Relaxed surfaces of Cs7In8Sb8As3Te (P21)

Miller indices refer to the conventional cell with roughly a = 15.5 Å, b = 7.4 Å, c = 17.9 Å, beta = 91.0°. A slab's termination, or an adsorbate's site, needn't be the most stable one. Unless it was free, the lattice is the bulk crystal's, which may come from another functional.

A (101) slab (6 As, 14 Cs, 16 In, 16 Sb and 2 Te atoms), relaxed in r2SCAN+rVV10 with the first 28 atoms held:
54
Lattice="7.4245 0 0 0 23.9418 0 0 0 30.1196" pbc="T T F"
In 2.009 14.662 12.426
Cs 7.198 20.107 12.504
Sb 6.928 13.497 12.788
Sb 5.428 3.287 13.098
Sb 2.586 3.235 13.16
Cs 0.254 9.514 13.519
In 5.618 15.969 13.747
Cs 4.065 23.734 13.727
In 1.845 5.98 13.849
Sb 4.109 7.732 13.801
In 2.159 17.575 14.122
Cs 3.946 11.615 14.166
Sb 3.434 20.111 14.475
As 3.296 15.186 14.762
As 7.008 22.428 15.358
Sb 7.146 17.503 15.644
Cs 0.234 2.057 15.954
In 5.871 20.039 15.998
Sb 0.397 5.94 16.319
In 5.557 7.692 16.27
Cs 0.352 13.88 16.393
In 1.906 21.645 16.373
Cs 3.966 4.158 16.6
Sb 1.715 10.385 17.021
Sb 6.298 10.437 16.959
Sb 3.216 0.175 17.331
Cs 3.486 17.507 17.615
In 5.721 22.952 17.694
Cs 7.247 6.319 7.942
Sb 0.612 2.753 8.751
As 4.225 5.519 9.69
In 5.81 3.48 10.191
Cs 3.269 8.895 10.297
In 1.953 4.436 10.617
Te 3.168 12.757 10.57
In 5.299 14.526 10.79
Sb 2.1 17.232 11.246
Sb 4.934 17.269 11.17
As 0.628 6.662 11.521
Cs 0.478 0.496 11.698
In 5.543 6.007 12.085
In 1.83 7.666 18.034
Cs 4.19 13.176 18.421
As 4.34 7.01 18.599
Sb 1.222 20.345 18.95
Sb 5.812 20.382 18.874
In 1.586 23.088 19.329
In 5.665 9.237 19.502
Te 6.88 0.915 19.55
Cs 6.982 4.777 19.823
In 2.097 10.192 19.928
As 0.513 8.153 20.43
Sb 4.324 10.92 21.369
Cs 3.535 7.353 22.178

A (001) slab (6 As, 14 Cs, 16 In, 16 Sb and 2 Te atoms), relaxed in r2SCAN+rVV10 with the first 29 atoms held:
54
Lattice="7.4245 0 0 0 15.4463 0 0 0 34.3248" pbc="T T F"
In 1.845 14.209 12.461
In 5.557 1.709 12.792
In 1.683 6.408 12.96
In 5.642 5.102 13.801
In 1.835 3.072 13.952
Sb 4.129 7.535 13.959
Sb 5.428 11.857 13.974
Sb 0.397 0.581 14.133
Sb 2.586 11.869 14.053
As 4.338 2.966 14.829
As 0.532 5.261 15.116
Cs 0.344 8.956 15.24
Cs 3.966 15.052 15.651
Cs 0.234 13.173 16.79
Cs 4.065 10.004 17.002
Cs 3.493 5.484 17.063
Cs 7.132 2.46 17.295
Cs 7.198 6.679 18.898
As 7.008 10.353 19.062
Sb 3.216 12.951 19.112
Te 7.084 15.049 20.074
Sb 2.122 3.782 20.22
Sb 4.96 3.769 20.199
Sb 3.434 8.154 20.205
In 5.721 12.446 20.223
In 1.906 10.591 20.321
In 5.871 9.243 21.272
In 1.958 13.984 21.415
In 5.67 1.463 21.721
Cs 7.214 10.47 8.304
Cs 3.996 2.635 8.735
Cs 0.332 0.814 9.896
Cs 4.022 7.047 10.042
As 4.242 10.665 10.153
As 0.634 12.932 10.437
Sb 4.116 15.301 11.099
Sb 6.311 4.083 11.168
Sb 1.717 4.096 11.251
Sb 0.413 8.357 11.276
In 5.534 12.816 11.273
In 1.938 10.791 11.473
In 5.412 9.516 12.294
In 2.136 6.193 21.852
In 5.58 4.838 22.815
Sb 7.128 7.28 22.935
Sb 5.91 11.627 22.933
Te 3.311 0.494 22.972
In 1.92 3.05 22.952
Sb 1.314 11.675 22.988
Sb 6.838 2.477 24.07
As 3.264 5.106 24.073
Cs 3.504 8.708 24.134
Cs 3.773 13.43 25.415
Cs 0.352 5.351 26.01

A (21-1) slab (12 As, 28 Cs, 32 In, 32 Sb and 4 Te atoms), relaxed in r2SCAN+rVV10 with the first 44 atoms held:
108
Lattice="19.3694 0 0 6.0679 20.5489 0 0 0 26.5083" pbc="T T F"
In 13.731 16.006 11.294
Te 5.884 17.376 11.275
In 17.548 1.562 11.408
In 10.172 5.712 11.368
Cs 3.964 6.369 11.468
In 12.287 10.101 11.694
Cs 7.441 10.942 11.716
Cs 18.474 15.18 11.669
Sb 15.864 17.861 11.75
Cs 13.817 6.767 11.849
As 7.712 4.744 11.918
In 8.852 0.004 11.993
Cs 9.091 15.434 12.038
Sb 19.605 7.894 12.114
In 5.161 14.648 12.107
Sb 1.835 3.193 12.209
Sb 11.679 3.526 12.502
In 19.067 5.116 12.649
Sb 10.215 8.314 12.584
Cs 11.619 18.797 13.066
Cs 18.658 20.348 13.166
In 14.613 13.257 13.343
Sb 4.196 10.054 13.379
Sb 22.068 14.87 13.436
Cs 5.316 2.75 13.804
Sb 12.488 15.151 13.8
Sb 14.119 10.481 13.874
In 5.501 18.349 13.945
In 9.233 3.591 13.967
Te 17.869 0.495 14.131
Cs 19.876 11.642 14.096
As 6.676 13.557 14.083
Cs 15.103 3.138 14.166
In 21.497 8.277 14.244
Cs 7.055 7.246 14.351
Cs 10.462 11.939 14.508
In 16.188 16.932 14.459
In 4.172 12.641 14.632
Sb 8.455 0.909 14.681
In 20.014 2.324 14.652
Cs 16.844 7.774 14.653
As 16.71 14.191 14.7
Sb 8.085 17.719 14.884
In 10.881 7.381 15.215
Sb 20.685 5.531 7.924
Sb 20.784 10.35 8.019
Cs 8.379 17.382 8.06
Cs 17.075 7.154 8.519
Sb 9.567 10.574 8.628
Sb 11.196 5.849 8.708
Cs 7.641 7.362 8.725
Cs 3.964 2.567 8.777
In 11.492 8.604 8.8
Te 21.143 16.532 8.787
Cs 18.109 18.991 8.809
In 11.524 19.523 8.792
As 3.648 9.045 8.894
Cs 13.966 3.261 9.135
In 20.707 7.853 9.494
As 13.886 9.56 9.531
In 19.283 3.882 9.569
In 22.016 14.037 9.626
Sb 11.65 16.843 9.608
In 13.473 12.208 9.735
Sb 5.27 13.149 9.703
Sb 20.278 11.986 10.325
Sb 0.779 1.271 10.393
Sb 10.787 12.326 10.447
In 22.663 18.195 10.399
Sb 15.37 0.036 10.513
Sb 10.73 1.727 10.514
In 8.091 2.666 10.467
As 6.534 0.636 10.713
In 3.597 10.91 10.769
As 15.218 13.821 10.76
As 17.047 4.215 11.12
Cs 16.857 10.694 11.101
Sb 23.049 16.662 15.394
Sb 18.344 4.471 15.485
Sb 3.577 6.03 15.531
Sb 13.57 6.273 15.535
In 6.321 15.665 15.458
Sb 13.613 16.929 15.741
As 9.409 5.263 16.038
As 17.851 18.228 16.09
In 11.787 4.155 16.155
In 16.782 20.525 16.196
In 20.296 6.26 16.329
Te 2.574 1.321 16.4
As 19.854 8.86 16.408
In 14.598 14.363 16.382
In 13.106 10.457 16.516
Cs 19.619 15.241 16.667
In 6.633 19.723 16.846
Cs 21.241 19.66 16.889
Cs 11.587 19.858 17.021
Cs 6.664 10.988 17.116
Cs 10.544 15.203 17.123
As 10.922 9.104 17.232
In 22.242 9.797 17.168
Cs 16.827 11.217 17.284
Sb 22.492 12.557 17.273
Sb 12.523 1.811 17.385
Sb 4.771 7.792 17.371
Sb 13.259 7.871 17.893
Sb 13.331 12.706 18.166
Cs 8.827 2.822 18.332
Cs 15.238 4.48 18.387

A (113) slab (18 As, 42 Cs, 48 In, 48 Sb and 6 Te atoms), relaxed in r2SCAN+rVV10 with the first 86 atoms held:
162
Lattice="17.138 0 0 -7.9139 27.0384 0 0 0 32.3333" pbc="T T F"
Cs -1.796 23.255 12.616
Cs -0.482 6.333 12.953
Cs 10.525 9.372 13.012
As 0.273 10.017 12.991
Cs 3.462 8.633 13.116
Cs -4.484 19.915 13.115
Cs 3.857 19.44 13.171
Sb 13.2 1.287 13.531
In 7.982 14.743 13.528
In 7.058 26.089 13.473
Cs 7.969 6.033 13.609
In 11.054 13.106 13.649
As 6.379 2.794 13.718
As 1.597 22.298 13.678
Sb 0.422 14.493 13.777
In -2.218 10.51 13.928
In 5.158 0.468 14.09
Sb -5.425 23.483 14.178
As 13.774 8.127 14.276
As 10.519 15.683 14.251
In 1.09 24.889 14.34
Sb 6.928 9.589 14.404
In 4.042 23.256 14.382
Cs 12.29 4.91 14.517
In 5.141 11.903 14.486
Cs 8.351 18.592 14.592
Cs -0.659 18.02 14.705
Cs 9.608 1.58 15.007
Cs 3.556 4.773 15.002
Sb 2.464 1.149 15.102
Cs 3.934 15.553 15.079
Cs -3.207 14.691 15.291
In 0.877 10.132 15.607
As 6.801 13.667 15.648
Te 5.798 21.39 15.828
Sb 10.472 21.555 15.85
Sb -1.22 25.758 15.786
In -6.08 25.595 15.906
In 0.806 21.484 16.076
In -3.258 23.76 16.127
Te 8.121 25.619 16.084
Sb 5.708 7.716 16.161
Sb 11.01 11.747 16.179
Sb -2.053 21.166 16.201
Sb 3.288 25.215 16.246
Sb 0.913 7.348 16.274
In 12.241 9.148 16.25
In 8.162 11.411 16.266
Sb 3.143 11.626 16.518
Sb 10.166 7.2 16.637
In -1.956 7.305 16.553
Sb -1.553 11.445 16.572
Sb 2.365 19.032 16.626
In 8.086 22.832 16.754
Cs -5.012 18.236 17.042
Cs 13.439 1.314 17.379
Cs 7.308 4.354 17.438
As 14.194 4.998 17.417
Cs 0.245 3.614 17.542
Cs 9.437 14.896 17.541
Cs 0.641 14.421 17.597
In 3.841 21.07 17.899
Cs 4.753 1.014 18.035
In 4.765 9.725 17.954
Sb 2.07 23.306 17.957
In 7.838 8.087 18.075
As -1.619 17.279 18.104
As -4.751 24.813 18.144
Sb 14.343 9.475 18.203
In 11.704 5.491 18.354
In -5.972 22.488 18.516
Sb 8.497 18.464 18.604
As 10.558 3.108 18.702
As 7.302 10.664 18.677
Sb 3.712 4.57 18.83
In 0.825 18.238 18.808
In -2.127 19.87 18.766
In 1.925 6.884 18.912
Cs 1.16 26.93 18.943
Cs 5.135 13.573 19.018
Cs 13.263 13.001 19.13
Cs -1.522 23.6 19.433
Cs -7.574 26.792 19.428
Cs 0.718 10.534 19.505
Sb 8.472 23.169 19.528
Cs 10.714 9.672 19.717
Cs 9.445 1.288 8.29
Cs 2.611 11.793 8.393
As 3.531 15.264 8.505
Cs -3.492 14.652 8.686
Cs 7.049 24.963 8.662
Cs 6.669 13.707 8.988
As 12.751 0.481 9.226
Sb 5.863 1.322 9.685
In 15.418 1.497 9.692
In 1.266 15.115 9.669
As -0.318 13.068 9.915
Sb 10.152 14.583 10.007
Cs -1.857 9.856 10.211
Cs 2.401 23.06 10.346
In 8.569 16.887 10.613
In 12.223 2.627 10.719
In 4.036 15.096 11.142
Sb 9.857 3.914 11.228
As 10.114 18.812 11.161
Sb -3.523 26.615 11.42
Te 9.035 26.372 11.451
In 4.744 2.917 11.622
Te 2.08 3.724 11.558
In 4.001 26.51 11.554
In 7.971 1.836 11.676
Sb -2.875 16.851 11.697
Sb 4.118 12.291 11.817
Sb 8.93 12.694 11.75
Sb 1.149 26.209 11.791
In -1.774 14.246 11.914
In 11.454 16.492 11.878
Sb 14.689 3.155 12.013
Sb 1.618 16.457 12.126
Sb 5.521 24.07 12.117
Sb 13.364 12.219 12.205
In 1.257 12.319 12.164
Sb 6.243 16.62 12.158
In 1.987 0.927 12.334
Cs 8.779 22.182 12.287
In 14.817 5.075 20.05
As 3.609 8.668 20.108
Te 2.594 16.332 20.16
Sb 7.275 16.501 20.203
Sb -4.449 20.738 20.197
In 7.798 20.564 20.31
Sb 2.412 2.622 20.514
In -2.478 16.473 20.51
In 10.694 18.677 20.489
Te 4.879 20.512 20.52
Sb 7.874 6.708 20.609
Sb 11.838 16.098 20.632
Sb 0.093 20.271 20.619
Sb 15.049 2.331 20.741
In 5.052 6.495 20.676
In 12.349 2.969 20.78
In 9.043 4.04 20.751
Sb -0.182 6.791 20.893
Sb 12.42 6.432 21.009
In 4.858 17.701 21.249
Sb 7.157 1.968 21.329
Sb -1.095 13.933 21.304
In 4.864 3.335 21.731
In 1.788 5.031 21.772
Cs 6.44 9.904 21.907
In 0.368 16.115 21.96
Sb -1.133 18.434 22.375
Cs -6.348 22.948 22.411
As 9.197 19.791 22.563
Sb 11.1 4.558 22.709
In 7.659 17.694 22.743
As 4.1 5.542 23.056
Cs 2.056 8.46 23.371
Cs -4.654 18.166 23.707
Sb 5.242 17.323 24.016
Cs 5.9 21.037 24.02
Cs 7.539 4.867 24.067

A (310) slab (18 As, 42 Cs, 48 In, 48 Sb and 6 Te atoms), relaxed in r2SCAN+rVV10 with the first 61 atoms held:
162
Lattice="17.89 0 0 0.4073 27.1022 0 0 0 29.0122" pbc="T T F"
Cs 13.468 6.509 12.17
Sb 7.856 24.597 12.22
In 0.54 13.135 12.297
In 8.774 7.954 12.42
Cs 13.649 14.714 12.362
As 6.815 2.102 12.49
Te 1.891 23.523 12.474
Cs 13.174 1.559 12.586
As 6.589 6.387 12.66
In 17.757 8.362 12.666
Sb 7.825 17.925 12.654
Sb 10.472 4.275 12.796
Sb 7.806 10.621 12.866
In 1.526 16.732 13.181
In 10.398 16.746 13.202
Cs 11.735 10.176 13.382
In 10.602 20.873 13.599
Cs 6.562 14.441 13.744
In 1.673 20.922 13.833
Te 16.814 27.071 13.872
Cs 4.649 8.977 14.122
Sb 15.5 4.101 14.153
As 15.519 8.698 14.178
In 8.819 2.358 14.261
In 17.775 2.444 14.335
Sb 10.492 14.115 14.342
Sb 7.905 20.252 14.285
Cs 4.337 4.147 14.445
Sb 10.393 6.619 14.403
Cs 5.124 22.877 14.414
Sb 16.85 20.611 14.481
Sb 16.72 13.098 14.59
In 9.479 24.726 14.574
In 0.522 24.825 14.63
Sb 1.448 6.929 14.671
As 11.708 18.538 14.679
Sb 10.442 0.107 14.966
Cs 4.829 18.122 14.965
As 11.483 22.978 14.956
Cs 6.312 26.998 15.021
In 7.695 6.194 15.226
In 16.625 6.43 15.19
Cs 2.846 12.73 15.211
Cs 15.452 17.05 15.494
In 7.899 10.476 15.73
In 16.772 10.452 15.724
Sb 1.577 16.598 16.057
Sb 16.829 22.951 16.087
Cs 11.985 3.573 16.232
In 9.523 18.863 16.231
Sb 2.797 25.236 16.245
Cs 13.961 25.525 16.186
Sb 1.468 9.253 16.298
As 2.779 20.77 16.311
Sb 7.448 3.596 16.45
Cs 13.468 12.61 16.4
In 0.54 19.237 16.527
In 8.774 14.056 16.65
Cs 13.649 20.816 16.592
Te 1.483 2.522 16.704
As 6.815 8.204 16.72
As 8.49 24.917 7.826
Cs 13.796 22.669 7.94
Te 1.855 17.393 8.074
Sb 7.734 11.748 8.413
In 8.369 1.821 8.588
Sb 7.684 4.451 8.568
Sb 11.084 25.453 8.563
As 7.201 26.797 8.616
Cs 11.545 4.437 8.926
In 0.315 2.867 8.985
Cs 7.069 8.003 9.007
In 0.697 9.376 9.374
Te 17.047 20.955 9.359
Cs 4.528 2.429 9.48
In 10.007 10.632 9.509
As 15.548 2.616 9.932
Sb 7.813 14.097 9.941
In 10.524 14.745 9.858
In 1.403 15.432 9.937
Cs 5.11 16.87 9.92
Cs 4.365 12.018 10.047
Cs 4.46 25.065 10.003
Sb 15.733 25.17 9.958
Sb 10.489 0.669 10.106
In 9.396 23.697 10.081
Sb 10.638 8.05 10.209
Sb 17.041 6.976 10.295
Sb 16.773 14.36 10.259
In 0.664 18.786 10.273
As 11.678 12.45 10.493
Sb 10.888 21.328 10.643
Cs 15.094 10.648 10.731
As 11.624 16.943 10.708
In 9.78 18.768 10.725
Sb 1.513 0.624 10.793
Cs 6.631 21.131 10.787
In 17.447 23.29 10.823
In 16.606 0.374 10.897
Cs 2.954 6.374 10.913
In 7.847 0.081 11.185
In 7.877 4.369 11.43
In 16.752 4.355 11.526
Sb 16.895 16.84 11.736
Cs 14.179 19.59 11.709
In 9.421 12.772 12.047
As 2.823 14.664 12.05
Sb 2.844 19.132 12.035
Sb 1.541 3.103 12.119
Sb 1.615 10.498 12.059
Cs 12.564 24.757 12.136
In 17.796 14.455 16.845
Cs 13.092 7.619 16.944
As 6.575 12.501 16.905
Sb 7.794 24.003 16.914
Sb 10.476 10.422 17.106
Sb 7.867 16.753 17.222
Cs 11.944 16.113 17.255
In 1.542 22.888 17.456
In 10.408 22.933 17.506
In 10.607 26.994 17.733
In 1.588 27.085 17.919
Sb 15.126 1.807 18.056
Te 16.34 5.896 18.148
Cs 6.592 20.581 18.068
In 17.554 8.424 18.282
Sb 7.842 26.395 18.407
In 8.807 8.375 18.496
Sb 15.444 10.241 18.51
As 15.509 14.887 18.467
Sb 16.712 26.392 18.461
In 9.275 3.747 18.629
Sb 10.403 20.197 18.633
Sb 10.453 12.837 18.678
Sb 16.53 19.233 18.71
In 17.455 3.174 18.793
Cs 4.342 10.172 18.782
Cs 4.717 2.11 18.9
As 11.739 24.774 18.924
Sb 1.522 13.182 18.99
In 7.941 11.605 19.078
In 16.68 12.634 19.169
Cs 5.217 14.947 19.191
In 17.272 16.652 19.35
Sb 10.314 6.165 19.485
As 10.635 1.745 19.601
Cs 6.192 6.125 19.594
In 9.453 17.566 19.638
Cs 15.619 22.853 19.699
Cs 4.712 24.742 19.66
Cs 2.221 19.399 19.934
Sb 1.461 22.974 20.336
Sb 1.694 15.614 20.397
As 2.084 0.424 20.484
Cs 13.368 4.254 20.508
In 9.862 26.129 20.536
Cs 13.465 18.057 20.57
In 0.646 25.618 20.556
Sb 7.571 9.558 20.848
Cs 11.422 9.785 20.886
Cs 13.708 26.951 20.903
Sb 1.237 2.853 21.017

A (310) slab (18 As, 42 Cs, 48 In, 48 Sb and 6 Te atoms), relaxed in r2SCAN+rVV10 with the first 61 atoms held:
162
Lattice="17.89 0 0 0.4073 27.1022 0 0 0 29.0122" pbc="T T F"
Cs 13.468 6.509 12.17
Sb 7.856 24.597 12.22
In 0.54 13.135 12.297
In 8.774 7.954 12.42
Cs 13.649 14.714 12.362
As 6.815 2.102 12.49
Te 1.891 23.523 12.474
Cs 13.174 1.559 12.586
As 6.589 6.387 12.66
In 17.757 8.362 12.666
Sb 7.825 17.925 12.654
Sb 10.472 4.275 12.796
Sb 7.806 10.621 12.866
In 1.526 16.732 13.181
In 10.398 16.746 13.202
Cs 11.735 10.176 13.382
In 10.602 20.873 13.599
Cs 6.562 14.441 13.744
In 1.673 20.922 13.833
Te 16.814 27.071 13.872
Cs 4.649 8.977 14.122
Sb 15.5 4.101 14.153
As 15.519 8.698 14.178
In 8.819 2.358 14.261
In 17.775 2.444 14.335
Sb 10.492 14.115 14.342
Sb 7.905 20.252 14.285
Cs 4.337 4.147 14.445
Sb 10.393 6.619 14.403
Cs 5.124 22.877 14.414
Sb 16.85 20.611 14.481
Sb 16.72 13.098 14.59
In 9.479 24.726 14.574
In 0.522 24.825 14.63
Sb 1.448 6.929 14.671
As 11.708 18.538 14.679
Sb 10.442 0.107 14.966
Cs 4.829 18.122 14.965
As 11.483 22.978 14.956
Cs 6.312 26.998 15.021
In 7.695 6.194 15.226
In 16.625 6.43 15.19
Cs 2.846 12.73 15.211
Cs 15.452 17.05 15.494
In 7.899 10.476 15.73
In 16.772 10.452 15.724
Sb 1.577 16.598 16.057
Sb 16.829 22.951 16.087
Cs 11.985 3.573 16.232
In 9.523 18.863 16.231
Sb 2.797 25.236 16.245
Cs 13.961 25.525 16.186
Sb 1.468 9.253 16.298
As 2.779 20.77 16.311
Sb 7.448 3.596 16.45
Cs 13.468 12.61 16.4
In 0.54 19.237 16.527
In 8.774 14.056 16.65
Cs 13.649 20.816 16.592
Te 1.483 2.522 16.704
As 6.815 8.204 16.72
As 8.49 24.923 7.822
Cs 13.79 22.667 7.943
Te 1.854 17.4 8.073
Sb 7.708 11.734 8.446
In 8.375 1.823 8.588
Sb 7.701 4.457 8.568
Sb 11.084 25.453 8.562
As 7.203 26.803 8.613
Cs 11.571 4.419 8.926
In 0.303 2.883 8.985
Cs 7.039 7.999 9.035
In 0.736 9.334 9.34
Te 17.04 20.958 9.362
Cs 4.541 2.441 9.491
In 9.999 10.625 9.519
As 15.54 2.616 9.932
Cs 4.26 12.055 9.921
In 10.51 14.74 9.853
In 1.397 15.444 9.941
Cs 5.111 16.877 9.922
Sb 7.797 14.09 9.956
Cs 4.471 25.071 10.019
Sb 15.731 25.172 9.957
Sb 10.489 0.668 10.109
In 9.392 23.699 10.078
Sb 10.624 8.035 10.199
Sb 17.041 6.977 10.299
Sb 16.77 14.367 10.261
In 0.665 18.794 10.274
As 11.673 12.446 10.487
Sb 10.886 21.329 10.641
As 11.617 16.936 10.702
In 9.778 18.768 10.724
Sb 1.511 0.637 10.768
Cs 15.145 10.674 10.769
Cs 6.631 21.131 10.79
In 17.447 23.294 10.824
In 16.605 0.376 10.895
Cs 2.959 6.378 10.922
In 7.846 0.08 11.184
In 7.879 4.368 11.432
In 16.746 4.354 11.527
Sb 16.895 16.848 11.736
Cs 14.171 19.589 11.714
Sb 1.607 10.498 12.032
As 2.822 14.665 12.046
Sb 2.845 19.132 12.036
Sb 1.538 3.107 12.117
In 9.423 12.77 12.052
Cs 12.56 24.756 12.137
In 17.797 14.455 16.846
As 6.575 12.501 16.904
Sb 7.793 23.991 16.908
Cs 13.087 7.612 16.954
Sb 10.477 10.423 17.106
Sb 7.868 16.751 17.221
Cs 11.943 16.117 17.257
In 1.539 22.887 17.458
In 10.408 22.931 17.507
In 10.588 26.984 17.738
In 1.583 27.085 17.913
Sb 15.119 1.826 18.134
Te 16.344 5.897 18.148
Cs 6.597 20.575 18.078
In 17.55 8.425 18.278
Sb 7.839 26.372 18.413
In 8.804 8.38 18.497
Sb 15.443 10.243 18.507
As 15.51 14.887 18.462
Sb 16.708 26.405 18.463
In 9.279 3.75 18.628
Sb 10.407 20.191 18.631
Sb 10.455 12.839 18.676
Sb 16.533 19.237 18.713
In 17.47 3.182 18.8
Cs 4.345 10.17 18.781
Cs 4.741 2.092 18.911
As 11.739 24.767 18.917
Sb 1.523 13.182 18.99
In 7.941 11.61 19.079
In 16.681 12.635 19.169
Cs 5.211 14.951 19.181
In 17.269 16.654 19.351
Sb 10.304 6.173 19.493
As 10.63 1.747 19.585
Cs 6.199 6.122 19.595
In 9.452 17.562 19.641
Cs 4.701 24.736 19.649
Cs 15.602 22.86 19.703
Cs 2.226 19.397 19.932
Sb 1.449 22.961 20.339
Sb 1.691 15.615 20.396
As 2.086 0.416 20.475
Cs 13.322 4.237 20.533
In 0.643 25.607 20.547
Cs 13.461 18.06 20.575
In 9.858 26.1 20.564
Sb 7.568 9.565 20.849
Cs 11.416 9.782 20.888
Cs 13.689 26.935 20.913
Sb 1.249 2.842 21.023

A (11-2) slab (12 As, 28 Cs, 32 In, 32 Sb and 4 Te atoms), relaxed in r2SCAN+rVV10 with the first 56 atoms held:
108
Lattice="17.138 0 0 -6.858 22.2151 0 0 0 30.8075" pbc="T T F"
In -1.487 16.32 12.462
Sb 5.936 16.629 12.455
Sb 1.248 2.518 13.094
In 8.72 2.737 13.185
In 5.271 13.912 13.155
Te 13.711 2.483 13.256
Cs 5.857 10.04 13.398
As -2.347 18.657 13.417
Sb 5.861 2.834 13.512
Cs -2.877 10.511 13.577
As 7.761 12.937 13.564
Cs 8.207 19.471 13.619
In 8.365 15.552 13.678
In 11.755 4.517 13.756
Sb -2.721 14.306 14.114
Cs 0.875 12.901 14.208
Sb 3.477 6.792 14.288
In -4.884 17.854 14.289
In -1.383 6.897 14.461
Te 12.819 7.077 14.453
Cs 1.065 19.607 14.496
Cs -3.429 21.865 14.488
Sb 4.694 18.081 14.56
In 2.592 16.107 14.715
Sb 7.985 7.203 14.87
In 5.787 5.276 15.027
Cs 10.95 12.94 14.953
Cs 4.913 21.879 14.967
As -0.054 9.059 15.436
As -6.064 19.872 15.548
As 4.125 14.051 15.559
Sb 10.279 3.071 15.675
Cs 16.265 1.006 15.936
In -1.811 17.832 15.931
Sb -3.941 15.893 16.133
In 1.439 6.957 16.309
Sb -0.727 4.991 16.414
Cs 7.255 1.068 16.515
Cs 2.901 3.415 16.504
Sb 8.402 15.973 16.51
In 5.533 16.247 16.577
In 8.739 5.175 16.658
Sb 0.517 16.321 16.689
Cs 3.175 10.236 16.758
Sb 6.767 8.741 16.921
Sb 13.169 10.293 17.195
Cs 7.007 12.576 17.231
In 9.413 18.56 17.203
In 12.783 7.501 17.288
Sb -1.855 20.233 17.506
As 6.295 4.39 17.551
Cs -1.68 13.203 17.587
Sb 7.415 20.56 17.657
In -1.274 9.225 17.785
In -4.704 20.29 17.849
Sb 2.719 20.598 17.842
Cs 0.122 6.132 8.162
Sb 6.374 2.425 8.65
Te 15.931 2.777 9.078
Sb 11.198 3.425 9.238
In 1.493 2.889 9.739
In 8.753 2.021 9.857
As 3.155 4.903 9.956
As -2.54 15.553 10.106
Cs -4.212 18.767 10.235
Cs 3.472 18.818 10.756
In 4.698 2.774 10.871
Cs 6.503 5.953 11.083
Cs -0.679 21.493 11.111
Sb 2.521 0.788 11.169
In 11.686 1.763 11.37
Sb 10.06 4.803 11.482
In 15.981 3.537 11.812
Sb -0.7 6.324 11.803
In -4.327 15.068 11.82
As 9.525 0.383 11.982
Cs 1.524 9.12 12.192
Sb 1.342 16.029 12.156
Sb 10.561 16.711 12.253
In 2.011 5.257 12.355
Sb -1.962 6.478 18.506
In 5.317 6.729 18.614
In 1.995 17.885 18.567
Te 10.495 6.326 18.666
Cs 2.587 14.093 18.774
Sb 2.542 7.084 18.89
As 1.312 0.433 18.981
As 4.518 16.863 18.959
In 5.177 19.484 19.137
In 8.237 8.052 19.214
Cs 12.002 1.139 19.43
In 9.37 21.244 19.543
Sb 11.159 18.266 19.561
Sb 8.339 0.05 19.834
Cs 4.664 1.541 19.886
Cs -2.434 17.118 19.932
In -0.663 20.292 20.147
Cs 0.441 4.133 20.152
Cs 7.771 16.982 20.358
Cs 8.186 4.166 20.7
As 0.895 18.216 20.971
In -4.709 21.072 21.107
Sb 6.453 7.515 21.17
In 2.696 20.185 21.279
Sb 10.015 19.723 21.782
Sb 5.398 20.181 21.876
Sb -2.339 20.714 22.354
Cs 3.713 16.844 22.569
